Relaxed structures: Fm-3m NiO(100) on Fd-3m Si(100)

4 cells of NiO(100) on 5 of Si(100), with [010] along [01-3]; the film is strained by +3.6% and +3.4% in the plane and −1.6% along its normal. The learned potential PET-MAD placed the film on the substrate, for up to three pairs of terminations. DFT then relaxed up to 6 Å on each side of the interface, with the rest of the substrate held and the rest of the film rigid, and the same atoms of each slab alone.

The strained slab of Fm-3m NiO(100) alone (72 Ni and 72 O atoms), relaxed in r2SCAN+rVV10:
144
Lattice="3.8403 7.6806 0 -7.6806 3.8403 0 0 0 30.24" pbc="T T F"
O -0.27 1.466 6.972
Ni -2.183 2.429 6.988
O -4.11 3.387 6.971
Ni 0.697 3.388 6.988
Ni -6.023 4.349 6.988
O -1.229 4.346 6.971
Ni -3.143 5.309 6.988
O 1.65 5.306 6.971
O -5.069 6.268 6.972
Ni -0.263 6.269 6.989
O -2.19 7.227 6.972
Ni 2.617 7.229 6.988
Ni -4.103 8.19 6.988
O 0.691 8.187 6.972
Ni -1.223 9.149 6.988
O -3.149 10.108 6.971
Ni -0.275 1.464 8.988
O -2.199 2.422 9.002
Ni -4.115 3.384 8.988
O 0.681 3.383 9.002
O -6.039 4.343 9.003
Ni -1.235 4.344 8.987
O -3.159 5.303 9.002
Ni 1.645 5.305 8.988
Ni -5.075 6.265 8.988
O -0.28 6.263 9.003
Ni -2.196 7.225 8.988
O 2.601 7.224 9.002
O -4.12 8.184 9.002
Ni 0.684 8.185 8.988
O -1.239 9.144 9.002
Ni -3.156 10.105 8.987
O -0.277 1.464 11.038
Ni -2.197 2.424 11.037
O -4.117 3.384 11.038
Ni 0.683 3.384 11.037
Ni -6.037 4.344 11.037
O -1.237 4.343 11.038
Ni -3.157 5.304 11.037
O 1.643 5.304 11.038
O -5.077 6.264 11.038
Ni -0.277 6.264 11.037
O -2.197 7.224 11.038
Ni 2.603 7.224 11.037
Ni -4.117 8.184 11.037
O 0.683 8.184 11.038
Ni -1.237 9.144 11.037
O -3.157 10.104 11.038
Ni -0.277 1.463 13.079
O -2.197 2.423 13.079
Ni -4.117 3.384 13.079
O 0.683 3.384 13.079
O -6.037 4.343 13.079
Ni -1.237 4.344 13.079
O -3.157 5.304 13.079
Ni 1.644 5.304 13.079
Ni -5.077 6.264 13.079
O -0.277 6.264 13.079
Ni -2.197 7.224 13.079
O 2.604 7.224 13.079
O -4.117 8.184 13.079
Ni 0.683 8.184 13.079
O -1.237 9.144 13.079
Ni -3.157 10.104 13.079
O -0.282 1.462 15.121
Ni -2.202 2.422 15.121
O -4.122 3.382 15.121
Ni 0.678 3.382 15.121
Ni -6.042 4.342 15.121
O -1.242 4.342 15.121
Ni -3.162 5.302 15.121
O 1.638 5.302 15.121
O -5.082 6.262 15.121
Ni -0.282 6.262 15.121
O -2.202 7.222 15.121
Ni 2.599 7.222 15.121
Ni -4.122 8.182 15.121
O 0.678 8.182 15.121
Ni -1.242 9.142 15.121
O -3.162 10.102 15.121
Ni -0.287 1.46 17.163
O -2.207 2.42 17.163
Ni -4.127 3.38 17.163
O 0.673 3.38 17.163
O -6.047 4.34 17.163
Ni -1.247 4.34 17.163
O -3.167 5.3 17.163
Ni 1.633 5.3 17.163
Ni -5.087 6.26 17.163
O -0.287 6.26 17.163
Ni -2.207 7.22 17.163
O 2.594 7.22 17.163
O -4.127 8.181 17.163
Ni 0.673 8.181 17.163
O -1.247 9.141 17.163
Ni -3.167 10.101 17.163
O -0.287 1.46 19.22
Ni -2.208 2.42 19.233
O -4.128 3.38 19.219
Ni 0.672 3.38 19.234
Ni -6.049 4.34 19.234
O -1.247 4.34 19.22
Ni -3.168 5.3 19.233
O 1.632 5.3 19.219
O -5.088 6.26 19.219
Ni -0.288 6.26 19.234
O -2.207 7.221 19.22
Ni 2.592 7.22 19.233
Ni -4.128 8.18 19.233
O 0.672 8.18 19.219
Ni -1.248 9.14 19.234
O -3.167 10.101 19.22
Ni -0.29 1.46 21.303
O -2.209 2.42 21.284
Ni -4.131 3.38 21.302
O 0.67 3.38 21.285
O -6.05 4.34 21.285
Ni -1.25 4.34 21.303
O -3.17 5.301 21.284
Ni 1.63 5.3 21.302
Ni -5.091 6.26 21.302
O -0.29 6.26 21.285
Ni -2.21 7.22 21.303
O 2.591 7.221 21.284
O -4.13 8.181 21.284
Ni 0.67 8.18 21.302
O -1.25 9.14 21.285
Ni -3.171 10.1 21.303
O -0.289 1.46 23.384
Ni -2.21 2.42 23.36
O -4.13 3.38 23.383
Ni 0.67 3.38 23.362
Ni -6.05 4.34 23.362
O -1.249 4.34 23.384
Ni -3.17 5.3 23.36
O 1.63 5.3 23.383
O -5.09 6.26 23.383
Ni -0.29 6.26 23.362
O -2.209 7.221 23.384
Ni 2.591 7.22 23.36
Ni -4.13 8.18 23.36
O 0.67 8.181 23.383
Ni -1.25 9.14 23.362
O -3.17 10.101 23.384
